Relaxed crystal structures

UOs2 (Fd-3m), relaxed in PBE:
{"group": "Fd-3m", "origin": 2, "cell": {"a": 7.531}, "sites": [["U", "8a", 0.125, 0.125, 0.125], ["Os", "16d", 0.5, 0.5, 0.5]]}
